Relaxed structures: Fm-3m Au(110) on P-3m1 CaMg2N2(10-11)

4 cells of Au(110) on 2 of CaMg2N2(10-11), with [1-11] along [2-1-1-3]; the film is strained by +4.4% and −4.5% in the plane and −0.4% along its normal. The learned potential PET-MAD placed the film on the substrate, for up to three pairs of terminations. DFT then relaxed up to 6 Å on each side of the interface, with the rest of the substrate held and the rest of the film rigid, and the same atoms of each slab alone.

The interface (Au32Ca14Mg28N28), relaxed in r2SCAN+rVV10:
102
Lattice="1.7616 6.768 0 -7.0463 0 0 0 0 43.2" pbc="T T F"
Mg -3.527 2.345 6.733
Mg -0.004 2.345 6.733
N -5.287 3.3 7.269
N -1.764 3.3 7.269
Ca -3.519 5.347 7.372
Ca 0.004 5.347 7.372
N -3.526 0.382 7.704
N -0.003 0.382 7.704
Mg -5.288 1.321 8.363
Mg -1.765 1.321 8.363
Mg -5.285 3.795 9.318
Mg -1.762 3.795 9.318
N -3.523 4.746 9.984
N 0 4.746 9.984
Ca -5.285 6.635 10.186
Ca -1.762 6.635 10.186
N -5.285 1.786 10.398
N -1.762 1.786 10.398
Mg -3.524 2.745 11.018
Mg 0 2.745 11.018
Mg -3.523 5.176 12.064
Mg 0 5.176 12.064
N -5.285 6.132 12.72
N -1.762 6.132 12.72
Ca -5.285 1.266 12.899
Ca -1.762 1.266 12.899
N -3.523 3.167 13.078
N 0 3.167 13.078
Mg -5.285 4.124 13.734
Mg -1.762 4.124 13.734
Mg -5.285 6.551 14.787
Mg -1.762 6.551 14.787
N -5.285 0.74 15.444
N -1.762 0.74 15.444
Ca -3.523 2.641 15.623
Ca 0 2.641 15.623
N -5.285 4.543 15.802
N -1.762 4.543 15.802
Mg -3.523 5.5 16.458
Mg 0 5.5 16.458
Mg -5.285 1.159 17.511
Mg -1.762 1.159 17.511
N -3.523 2.115 18.167
N 0 2.115 18.167
Ca -5.285 4.017 18.346
Ca -1.762 4.017 18.346
N -3.523 5.918 18.525
N 0 5.918 18.525
Mg -3.523 0.107 19.181
Mg 0 0.107 19.181
Mg -3.539 2.544 20.226
Mg 0.014 2.532 20.244
N -1.768 3.496 20.841
N -5.28 3.479 20.926
Ca -3.525 5.411 21.073
Ca -0.002 5.378 21.071
N -3.529 0.519 21.253
N 0.007 0.537 21.262
Mg -5.259 1.472 21.94
Mg -1.784 1.484 21.854
Mg -1.768 3.883 22.909
Mg -5.283 3.928 23.017
N -0.027 4.895 23.507
N -3.51 4.957 23.455
Ca -0.095 0.077 23.768
N -1.742 1.964 23.878
Ca -1.65 6.678 23.881
N -5.29 1.998 24.032
Mg -3.405 2.71 24.791
Mg -0.091 3.001 24.759
Au -3.686 5.206 25.56
Au -5.326 1.4 26.241
Au -1.029 4.983 26.517
Au 1.135 6.645 26.69
Au -5.441 4.016 27.517
Au -2.984 0.912 27.695
Au -0.728 2.509 27.683
Au -3.4 5.919 28.066
Au -5.344 1.757 29.214
Au -3.094 3.369 29.163
Au -0.894 5.086 29.324
Au -0.53 0.087 29.438
Au -5.506 4.254 30.638
Au -2.937 0.939 30.698
Au -0.705 2.623 30.715
Au -3.333 5.972 30.794
Au -0.474 0.075 32.202
Au -5.319 1.767 32.202
Au -3.117 3.459 32.202
Au -0.915 5.152 32.202
Au -2.897 0.92 33.59
Au -0.695 2.612 33.59
Au -5.539 4.304 33.59
Au -3.337 5.996 33.59
Au -0.476 0.068 35.198
Au -5.32 1.76 35.198
Au -3.118 3.452 35.198
Au -0.916 5.144 35.198
Au -2.897 0.912 36.425
Au -0.696 2.604 36.425
Au -5.54 4.296 36.425
Au -3.338 5.988 36.425

The strained slab of Fm-3m Au(110) alone (Au32), relaxed in r2SCAN+rVV10:
32
Lattice="1.7616 6.768 0 -7.0463 0 0 0 0 23.04" pbc="T T F"
Au -0.481 0.039 6.559
Au -5.326 1.731 6.559
Au -3.124 3.423 6.559
Au -0.922 5.115 6.559
Au -2.904 0.886 7.791
Au -0.702 2.578 7.791
Au -5.546 4.27 7.791
Au -3.344 5.962 7.791
Au -0.483 0.041 9.386
Au -5.328 1.733 9.386
Au -3.126 3.425 9.386
Au -0.924 5.117 9.386
Au -2.905 0.887 10.751
Au -0.703 2.579 10.751
Au -5.548 4.271 10.751
Au -3.346 5.963 10.751
Au -0.483 0.042 12.268
Au -5.328 1.734 12.268
Au -3.126 3.426 12.268
Au -0.924 5.118 12.268
Au -2.906 0.886 13.656
Au -0.704 2.578 13.656
Au -5.548 4.27 13.656
Au -3.346 5.962 13.656
Au -0.485 0.034 15.264
Au -5.329 1.726 15.264
Au -3.127 3.418 15.264
Au -0.925 5.11 15.264
Au -2.906 0.879 16.491
Au -0.704 2.571 16.491
Au -5.549 4.263 16.491
Au -3.347 5.955 16.491
